Relaxed structures: Cmcm BaPdS2(010) on I-42d CuInSe2(101)

2 cells of BaPdS2(010) on 2 of CuInSe2(101), with [001] along [010]; the film is strained by +3.2% and −4.3% in the plane and +0.6% along its normal. The learned potential PET-MAD placed the film on the substrate, for up to three pairs of terminations. DFT then relaxed up to 6 Å on each side of the interface, with the rest of the substrate held and the rest of the film rigid, and the same atoms of each slab alone.

The interface (20 Ba, 20 Cu, 20 In, 20 Pd, 40 S and 40 Se atoms), relaxed in r2SCAN+rVV10:
160
Lattice="5.7861 0 0 0 12.9748 0 0 0 64.8" pbc="T T F"
Se 1.385 5.8 6.799
Se 4.278 12.288 6.799
Se 4.601 3.359 7.967
Se 1.708 9.846 7.967
In 3.33 1.174 8.175
In 0.437 7.661 8.175
In 2.916 5.156 8.742
In 0.023 11.643 8.742
Se 1.32 0.78 9.702
Se 4.214 7.267 9.702
Cu 5.642 2.715 10.024
Cu 2.749 9.202 10.024
Se 1.292 4.567 10.737
Se 4.185 11.055 10.737
Cu 2.911 0.029 11.366
Cu 0.018 6.517 11.366
Se 4.328 1.921 11.893
Se 1.435 8.408 11.893
In 2.893 3.944 12.688
In 0 10.431 12.688
Se 4.514 5.888 13.335
Se 1.621 12.376 13.335
In 0 1.345 13.983
In 2.893 7.833 13.983
Se 1.446 3.368 14.786
Se 4.34 9.855 14.786
Cu 0 5.234 15.277
Cu 2.893 11.721 15.277
Se 4.165 0.691 15.925
Se 1.272 7.178 15.925
Cu 2.893 2.635 16.572
Cu 0 9.123 16.572
Se 4.34 4.502 17.063
Se 1.446 10.989 17.063
In 0 0.037 17.867
In 2.893 6.524 17.867
Se 1.621 1.981 18.514
Se 4.514 8.469 18.514
In 0 3.926 19.162
In 2.893 10.413 19.162
Se 1.446 5.948 19.965
Se 4.34 12.435 19.965
Cu 2.893 1.327 20.456
Cu 0 7.814 20.456
Se 4.165 3.271 21.104
Se 1.272 9.759 21.104
Cu 2.893 5.216 21.751
Cu 0 11.703 21.751
Se 1.446 0.595 22.242
Se 4.34 7.082 22.242
In 0 2.617 23.046
In 2.893 9.104 23.046
Se 1.621 4.561 23.693
Se 4.514 11.049 23.693
In 2.893 0.018 24.34
In 0 6.506 24.34
Se 4.34 2.041 25.144
Se 1.446 8.528 25.144
Cu 2.893 3.907 25.635
Cu 0 10.395 25.635
Se 4.165 5.851 26.283
Se 1.272 12.339 26.283
Cu 0.002 1.32 26.949
Cu 2.888 7.781 26.926
Se 1.459 3.176 27.421
Se 4.342 9.655 27.38
In 5.739 5.136 28.246
In 2.939 11.684 28.176
Se 4.409 0.727 28.843
Se 1.612 7.104 28.851
In 0.006 9.078 29.472
In 2.713 2.619 29.663
Cu 0.436 0.266 30.242
Cu 3.387 6.705 30.335
Se 1.519 11.105 30.326
Se 4.353 4.557 30.402
Se 4.485 8.391 31.524
Se 1.144 2.029 31.623
Cu 3.002 10.199 31.976
Cu 4.83 2.914 32.439
Ba 0.679 6.104 33.364
Ba 0.474 12.361 33.492
S 3.861 4.414 33.949
S 3.893 1.345 33.985
S 3.201 10.891 34.054
S 3.13 7.721 34.343
Pd 2.406 2.856 35.029
Pd 5.285 2.857 35.111
Pd 1.737 9.345 35.164
Pd 4.619 9.319 35.195
S 0.966 1.261 35.999
S 0.978 4.437 36.07
S 0.308 7.744 36.051
S 0.287 10.932 36.194
Ba 3.692 5.898 36.742
Ba 3.464 12.544 36.711
Ba 0.656 2.75 38.8
Ba 0.656 9.237 38.8
S 3.552 1.095 39.439
S 3.549 4.402 39.431
S 3.552 7.582 39.439
S 3.549 10.89 39.431
Pd 2.103 5.992 40.441
Pd 4.997 5.991 40.442
Pd 2.103 12.48 40.441
Pd 4.997 12.478 40.442
S 0.656 1.096 41.446
S 0.656 7.583 41.446
S 0.658 4.4 41.45
S 0.658 10.887 41.45
Ba 3.55 2.751 42.082
Ba 3.55 9.239 42.082
Ba 0.656 5.993 44.167
Ba 0.656 12.481 44.167
S 3.549 1.159 44.798
S 3.552 4.339 44.806
S 3.549 7.646 44.798
S 3.552 10.826 44.806
Pd 2.103 2.748 45.808
Pd 4.997 2.747 45.809
Pd 2.103 9.236 45.808
Pd 4.997 9.234 45.809
S 0.658 1.156 46.817
S 0.656 4.34 46.813
S 0.658 7.644 46.817
S 0.656 10.827 46.813
Ba 3.55 5.995 47.449
Ba 3.55 12.482 47.449
Ba 0.656 2.75 49.534
Ba 0.656 9.237 49.534
S 3.552 1.095 50.173
S 3.549 4.402 50.164
S 3.552 7.582 50.173
S 3.549 10.89 50.164
Pd 2.103 5.992 51.175
Pd 4.997 5.991 51.176
Pd 2.103 12.48 51.175
Pd 4.997 12.478 51.176
S 0.656 1.096 52.18
S 0.658 4.4 52.184
S 0.656 7.583 52.18
S 0.658 10.887 52.184
Ba 3.55 2.751 52.816
Ba 3.55 9.239 52.816
Ba 0.66 5.994 54.91
Ba 0.66 12.482 54.91
S 3.547 1.169 55.521
S 3.549 4.343 55.523
S 3.547 7.657 55.521
S 3.549 10.83 55.523
Pd 2.099 2.758 56.569
Pd 4.997 2.755 56.567
Pd 2.099 9.245 56.569
Pd 4.997 9.242 56.567
S 0.657 1.189 57.606
S 0.654 4.324 57.611
S 0.657 7.677 57.606
S 0.654 10.811 57.611
Ba 3.544 5.999 58.005
Ba 3.544 12.487 58.005

The strained slab of Cmcm BaPdS2(010) alone (20 Ba, 20 Pd and 40 S atoms), relaxed in r2SCAN+rVV10:
80
Lattice="5.7861 0 0 0 12.9748 0 0 0 38.4" pbc="T T F"
Ba 0.654 5.997 7.014
Ba 0.654 12.485 7.014
S 3.552 1.198 7.41
S 3.55 4.31 7.41
S 3.552 7.686 7.41
S 3.55 10.798 7.41
Pd 2.107 2.754 8.437
Pd 4.995 2.755 8.437
Pd 2.107 9.241 8.437
Pd 4.995 9.242 8.437
S 0.657 1.181 9.48
S 0.658 4.326 9.481
S 0.657 7.669 9.48
S 0.658 10.813 9.481
Ba 3.549 5.998 10.081
Ba 3.549 12.485 10.081
Ba 0.657 2.751 12.192
Ba 0.657 9.238 12.192
S 3.553 1.096 12.831
S 3.55 4.403 12.823
S 3.553 7.583 12.831
S 3.55 10.891 12.823
Pd 2.104 5.993 13.833
Pd 4.997 5.992 13.834
Pd 2.104 12.48 13.833
Pd 4.997 12.479 13.834
S 0.657 1.097 14.838
S 0.659 4.401 14.842
S 0.657 7.584 14.838
S 0.659 10.888 14.842
Ba 3.55 2.752 15.474
Ba 3.55 9.24 15.474
Ba 0.657 5.994 17.559
Ba 0.657 12.482 17.559
S 3.55 1.16 18.189
S 3.553 4.34 18.198
S 3.55 7.647 18.189
S 3.553 10.827 18.198
Pd 2.104 2.749 19.2
Pd 4.997 2.748 19.201
Pd 2.104 9.237 19.2
Pd 4.997 9.235 19.201
S 0.659 1.157 20.209
S 0.657 4.341 20.205
S 0.659 7.644 20.209
S 0.657 10.828 20.205
Ba 3.55 5.996 20.841
Ba 3.55 12.483 20.841
Ba 0.657 2.751 22.926
Ba 0.657 9.238 22.926
S 3.553 1.096 23.564
S 3.55 4.403 23.556
S 3.553 7.583 23.564
S 3.55 10.891 23.556
Pd 2.104 5.993 24.567
Pd 4.997 5.992 24.567
Pd 2.104 12.48 24.567
Pd 4.997 12.479 24.567
S 0.657 1.097 25.572
S 0.659 4.401 25.575
S 0.657 7.584 25.572
S 0.659 10.888 25.575
Ba 3.55 2.752 26.208
Ba 3.55 9.24 26.208
Ba 0.66 5.995 28.302
Ba 0.66 12.482 28.302
S 3.548 1.17 28.913
S 3.55 4.344 28.915
S 3.548 7.658 28.913
S 3.55 10.831 28.915
Pd 2.1 2.759 29.961
Pd 4.998 2.756 29.959
Pd 2.1 9.246 29.961
Pd 4.998 9.243 29.959
S 0.658 1.19 30.998
S 0.655 4.325 31.003
S 0.658 7.678 30.998
S 0.655 10.812 31.003
Ba 3.545 6 31.397
Ba 3.545 12.488 31.397

The interface (20 Ba, 20 Cu, 20 In, 20 Pd, 40 S and 40 Se atoms), relaxed in r2SCAN+rVV10:
160
Lattice="5.7861 0 0 0 12.9748 0 0 0 64.8" pbc="T T F"
Se 1.609 2.059 6.709
Se 4.502 8.546 6.709
Cu 0.001 0.68 7.483
Cu 2.894 7.167 7.483
Cu 0.295 3.376 8.077
Cu 3.188 9.863 8.077
Se 1.304 5.729 8.256
Se 4.197 12.217 8.256
In 2.775 1.387 8.901
In 5.669 7.874 8.901
Se 4.431 3.284 9.715
Se 1.538 9.772 9.715
In 2.871 5.309 10.305
In 5.764 11.796 10.305
Se 1.455 0.802 11.107
Se 4.348 7.289 11.107
Cu 0 2.654 11.599
Cu 2.893 9.141 11.599
Se 1.272 4.598 12.246
Se 4.165 11.085 12.246
Cu 2.893 0.055 12.893
Cu 0 6.542 12.893
Se 4.34 1.922 13.384
Se 1.446 8.409 13.384
In 2.893 3.944 14.188
In 0 10.431 14.188
Se 4.514 5.888 14.835
Se 1.621 12.376 14.835
In 0 1.345 15.483
In 2.893 7.833 15.483
Se 1.446 3.368 16.287
Se 4.34 9.855 16.287
Cu 0 5.234 16.778
Cu 2.893 11.721 16.778
Se 4.165 0.691 17.425
Se 1.272 7.178 17.425
Cu 2.893 2.635 18.072
Cu 0 9.123 18.072
Se 4.34 4.502 18.563
Se 1.446 10.989 18.563
In 0 0.037 19.367
In 2.893 6.524 19.367
Se 1.621 1.981 20.014
Se 4.514 8.469 20.014
In 0 3.926 20.662
In 2.893 10.413 20.662
Se 1.446 5.948 21.465
Se 4.34 12.435 21.465
Cu 2.893 1.327 21.956
Cu 0 7.814 21.956
Se 4.165 3.271 22.604
Se 1.272 9.759 22.604
Cu 2.893 5.216 23.251
Cu 0 11.703 23.251
Se 1.446 0.595 23.742
Se 4.34 7.082 23.742
In 0 2.617 24.546
In 2.893 9.104 24.546
Se 1.621 4.561 25.193
Se 4.514 11.049 25.193
In 2.893 0.018 25.841
In 0 6.506 25.841
Se 4.293 2.057 26.614
Se 1.464 8.527 26.651
Cu 2.884 3.946 27.209
Cu 0.003 10.376 27.154
Se 4.143 5.92 27.79
Se 1.238 12.372 27.751
Cu 5.621 1.259 28.487
Cu 2.874 7.873 28.517
Se 1.164 3.263 28.761
Se 4.445 9.64 29.017
In 2.876 11.623 29.628
In 0.003 5.434 29.802
In 3.402 2.841 29.896
Se 4.465 0.566 30.461
Se 1.53 7.362 30.455
In 5.72 9.373 31.351
Se 4.333 4.405 31.642
Se 1.856 10.984 31.852
Ba 2.613 6.729 33.536
Ba 2.812 0.703 33.554
S 5.192 8.628 33.721
S 0.052 2.144 34.186
S 5.153 11.761 34.207
S 0.022 5.261 34.369
Pd 3.756 10.125 34.995
Pd 0.848 10.151 35.026
Pd 1.463 3.677 35.272
Pd 4.362 3.664 35.291
S 2.29 8.536 36.045
S 2.317 11.653 35.993
S 2.92 5.258 36.231
S 2.907 2.059 36.283
Ba 5.658 0.522 36.793
Ba 5.39 7.076 36.81
Ba 2.607 3.748 38.881
Ba 2.607 10.235 38.881
S 5.503 2.093 39.52
S 5.5 5.401 39.512
S 5.503 8.581 39.52
S 5.5 11.888 39.512
Pd 1.162 0.501 40.523
Pd 4.054 0.503 40.522
Pd 1.162 6.989 40.523
Pd 4.054 6.99 40.522
S 2.607 2.094 41.527
S 2.609 5.398 41.531
S 2.607 8.582 41.527
S 2.609 11.885 41.531
Ba 5.501 3.75 42.163
Ba 5.501 10.237 42.163
Ba 2.607 0.504 44.248
Ba 2.607 6.992 44.248
S 5.5 2.157 44.879
S 5.503 5.337 44.887
S 5.5 8.644 44.879
S 5.503 11.824 44.887
Pd 1.162 3.745 45.89
Pd 4.054 3.747 45.889
Pd 1.162 10.233 45.89
Pd 4.054 10.234 45.889
S 2.609 2.154 46.898
S 2.607 5.338 46.894
S 2.609 8.642 46.898
S 2.607 11.825 46.894
Ba 5.501 0.506 47.53
Ba 5.501 6.993 47.53
Ba 2.607 3.748 49.615
Ba 2.607 10.235 49.615
S 5.5 5.401 50.245
S 5.5 11.888 50.245
S 5.503 2.093 50.254
S 5.503 8.581 50.254
Pd 1.162 0.501 51.257
Pd 4.054 0.503 51.256
Pd 1.162 6.989 51.257
Pd 4.054 6.99 51.256
S 2.607 2.094 52.261
S 2.609 5.398 52.264
S 2.607 8.582 52.261
S 2.609 11.885 52.264
Ba 5.501 3.75 52.897
Ba 5.501 10.237 52.897
Ba 2.611 0.505 54.99
Ba 2.611 6.992 54.99
S 5.498 2.167 55.602
S 5.501 5.341 55.604
S 5.498 8.655 55.602
S 5.501 11.828 55.604
Pd 1.163 3.753 56.648
Pd 4.051 3.756 56.65
Pd 1.163 10.241 56.648
Pd 4.051 10.243 56.65
S 2.608 2.188 57.687
S 2.605 5.322 57.692
S 2.608 8.675 57.687
S 2.605 11.809 57.692
Ba 5.495 0.51 58.086
Ba 5.495 6.997 58.086
